Relaxed structures: P42/nmc ZrO2(101) on P63/mmc Zr2N2S(0001)

1 cell of ZrO2(101) on 2 of Zr2N2S(0001), with [010] along [11-20]; the film is strained by +0.4% and −1.1% in the plane and +0.9% along its normal. The learned potential PET-MAD placed the film on the substrate, for up to three pairs of terminations. DFT then relaxed up to 6 Å on each side of the interface, with the rest of the substrate held and the rest of the film rigid, and the same atoms of each slab alone.

The interface (16 N, 28 O, 8 S and 30 Zr atoms), relaxed in r2SCAN+rVV10:
82
Lattice="3.6117 0 0 0 6.2557 0 0 0 60.48" pbc="T T F"
N 1.808 1.052 7.723
N 0.002 4.18 7.723
Zr 0.002 2.092 8.261
Zr 1.808 5.22 8.261
S 0 0.002 10.135
S 1.806 3.13 10.135
Zr 3.609 2.085 12.031
Zr 1.803 5.213 12.031
N 1.806 1.043 12.466
N 0 4.17 12.466
N 0 2.085 14.208
N 1.806 5.213 14.208
Zr 1.806 1.043 14.653
Zr 0 4.17 14.653
S 0 0 16.548
S 1.806 3.128 16.548
Zr 1.806 1.043 18.442
Zr 0 4.17 18.442
N 0 2.085 18.887
N 1.806 5.213 18.887
N 1.806 1.043 20.629
N 0 4.17 20.629
Zr 0 2.085 21.074
Zr 1.806 5.213 21.074
S 0 0 22.969
S 1.806 3.128 22.969
Zr 0 2.085 24.863
Zr 1.806 5.213 24.863
N 1.806 1.043 25.308
N 0 4.17 25.308
N 0 2.085 27.048
N 1.806 5.213 27.043
Zr 1.806 1.04 27.49
Zr 0 4.173 27.488
S 1.805 3.141 29.389
S 3.611 6.244 29.378
Zr 1.804 1.054 31.27
Zr 3.61 4.161 31.277
N 3.61 2.056 31.709
N 1.804 5.246 31.808
O 3.61 4.066 33.336
O 1.804 1.169 33.454
Zr 3.61 2.102 34.085
Zr 1.804 5.236 34.061
O 3.61 6.135 34.694
O 1.804 3.3 34.93
O 3.61 1.95 36.171
O 1.804 5.453 36.418
Zr 3.61 0.063 37.031
Zr 1.804 3.205 37.022
O 3.61 4.047 37.629
O 1.804 1.329 37.915
O 3.61 6.161 39.098
O 1.804 3.478 39.413
Zr 1.805 1.198 39.981
Zr 3.608 4.304 40.016
O 3.61 2.015 40.598
O 1.804 5.594 40.9
O 3.61 4.138 42.084
O 1.804 1.455 42.398
Zr 3.608 2.281 43.001
Zr 1.805 5.431 42.967
O 3.61 6.248 43.583
O 1.804 3.571 43.886
O 3.61 2.115 45.069
O 1.804 5.688 45.384
Zr 3.608 0.258 45.987
Zr 1.805 3.408 45.953
O 3.61 4.225 46.569
O 1.804 1.548 46.871
O 3.58 0.122 48.051
O 1.819 3.671 48.346
Zr 1.856 1.386 48.95
Zr 0.017 4.512 48.936
O 0.046 2.242 49.555
O 1.739 5.78 49.841
O 3.518 4.372 50.987
O 1.868 1.685 51.225
Zr 0.142 2.502 51.825
Zr 1.789 5.574 51.915
O 0.01 0.285 52.536
O 1.627 3.735 52.794

The strained slab of P42/nmc ZrO2(101) alone (28 O and 14 Zr atoms), relaxed in r2SCAN+rVV10:
42
Lattice="3.6117 0 0 0 6.2557 0 0 0 33.6" pbc="T T F"
O 3.476 4.002 7.016
O 1.807 1.182 7.254
Zr 3.586 2.156 7.877
Zr 1.907 5.226 7.965
O 0.04 6.057 8.563
O 1.743 3.337 8.792
O 3.569 1.956 9.955
O 1.833 5.468 10.221
Zr 0.029 0.082 10.834
Zr 1.811 3.209 10.848
O 0.004 4.056 11.444
O 1.786 1.333 11.725
O 3.607 6.171 12.914
O 1.801 3.488 13.229
Zr 1.802 1.208 13.797
Zr 3.606 4.313 13.832
O 3.607 2.025 14.413
O 1.801 5.604 14.716
O 3.607 4.148 15.9
O 1.801 1.465 16.214
Zr 3.606 2.29 16.817
Zr 1.802 5.44 16.783
O 3.607 0.002 17.399
O 1.801 3.581 17.701
O 3.607 2.125 18.885
O 1.801 5.698 19.2
Zr 3.606 0.267 19.803
Zr 1.802 3.417 19.768
O 3.607 4.234 20.384
O 1.801 1.558 20.687
O 3.577 0.131 21.867
O 1.816 3.68 22.162
Zr 1.853 1.396 22.765
Zr 0.015 4.522 22.752
O 0.043 2.252 23.37
O 1.736 5.789 23.657
O 3.515 4.381 24.802
O 1.865 1.695 25.041
Zr 0.14 2.511 25.641
Zr 1.786 5.583 25.731
O 0.007 0.295 26.351
O 1.624 3.744 26.61
